Relaxed crystal structures

MgCdTe2 (I-42d), relaxed in PBE:
{"group": "I-42d", "cell": {"a": 6.557, "c": 13.146}, "sites": [["Mg", "4a", 0, 0, 0], ["Cd", "4b", 0, 0, 0.5], ["Te", "8d", 0.2436, 0.25, 0.125]]}

MgTe (P42/mnm), relaxed in PBE:
{"group": "P4_2/mnm", "cell": {"a": 7.866, "c": 4.657}, "sites": [["Mg", "4f", 0.17, 0.17, 0], ["Te", "4g", 0.1899, -0.1899, 0]]}

MgIn2Te4 (I-4), relaxed in PBE:
{"group": "I-4", "cell": {"a": 6.384, "c": 12.696}, "sites": [["Mg", "2a", 0, 0, 0], ["In", "2b", 0, 0, 0.5], ["In", "2c", 0, 0.5, 0.25], ["Te", "8g", 0.2706, 0.2285, 0.135]]}

Mg2In2Te5 (C2), relaxed in PBE:
{"group": "I2", "cell": {"a": 10.204, "b": 6.398, "c": 10.11, "beta": 90.43}, "sites": [["Mg", "4c", 0.3955, 0.009, 0.2079], ["In", "4c", 0.7925, 0.9777, 0.3992], ["Te", "4c", 0.1848, 0.2267, 0.0967], ["Te", "4c", 0.9058, 0.766, 0.1818], ["Te", "2b", 0, 0.2485, 0.5]]}

Mg3In2Te6 (C2), relaxed in PBE:
{"group": "C2", "cell": {"a": 14.44, "b": 6.398, "c": 9.092, "beta": 108.95}, "sites": [["In", "4c", 0.3355, 0.985, 0.1615], ["Mg", "4c", 0.1607, 0.4969, 0.3228], ["Mg", "2b", 0, 0.0247, 0.5], ["Te", "4c", 0.001, 0.2264, 0.2292], ["Te", "4c", 0.1531, 0.7701, 0.0743], ["Te", "4c", 0.8333, 0.7508, 0.4181]]}

Mg2In2Te5 (P1), relaxed in PBE:
{"group": "P1", "cell": {"a": 7.846, "b": 7.854, "c": 7.837, "alpha": 99.48, "beta": 99.47, "gamma": 132.04}, "sites": [["Mg", "1a", 0.406, 0.218, 0.604], ["Mg", "1a", 0.7632, 0.372, 0.1866], ["In", "1a", 0.6003, 0.7885, 0.3948], ["In", "1a", 0.1751, 0.5759, 0.8094], ["Te", "1a", 0.3975, 0.3097, 0.2747], ["Te", "1a", 0.664, 0.9417, 0.087], ["Te", "1a", 0.0342, 0.1228, 0.7241], ["Te", "1a", 0.8525, 0.5795, 0.9123], ["Te", "1a", 0.2337, 0.7407, 0.4974]]}

Mg2In2Te5 (P21), relaxed in PBE:
{"group": "P2_1", "cell": {"a": 7.83, "b": 7.415, "c": 11.945, "beta": 109.04}, "sites": [["In", "2a", 0.3394, 0, -0.0005], ["Mg", "2a", 0.9303, 0.0081, 0.1908], ["In", "2a", 0.5219, 0.0048, 0.3977], ["Mg", "2a", 0.1437, 0.9886, 0.6103], ["Te", "2a", 0.7346, 0.3446, 0.8011], ["Te", "2a", 0.3278, 0.3835, 0.0211], ["Te", "2a", 0.9543, 0.3847, 0.1952], ["Te", "2a", 0.5042, 0.3882, 0.3823], ["Te", "2a", 0.1304, 0.3749, 0.6009]]}

Mg2SnTe4 (I-4), relaxed in PBE:
{"group": "I-4", "cell": {"a": 6.321, "c": 12.642}, "sites": [["Sn", "2a", 0, 0, 0], ["Mg", "2b", 0, 0, 0.5], ["Mg", "2c", 0, 0.5, 0.25], ["Te", "8g", 0.2693, 0.2246, 0.1365]]}
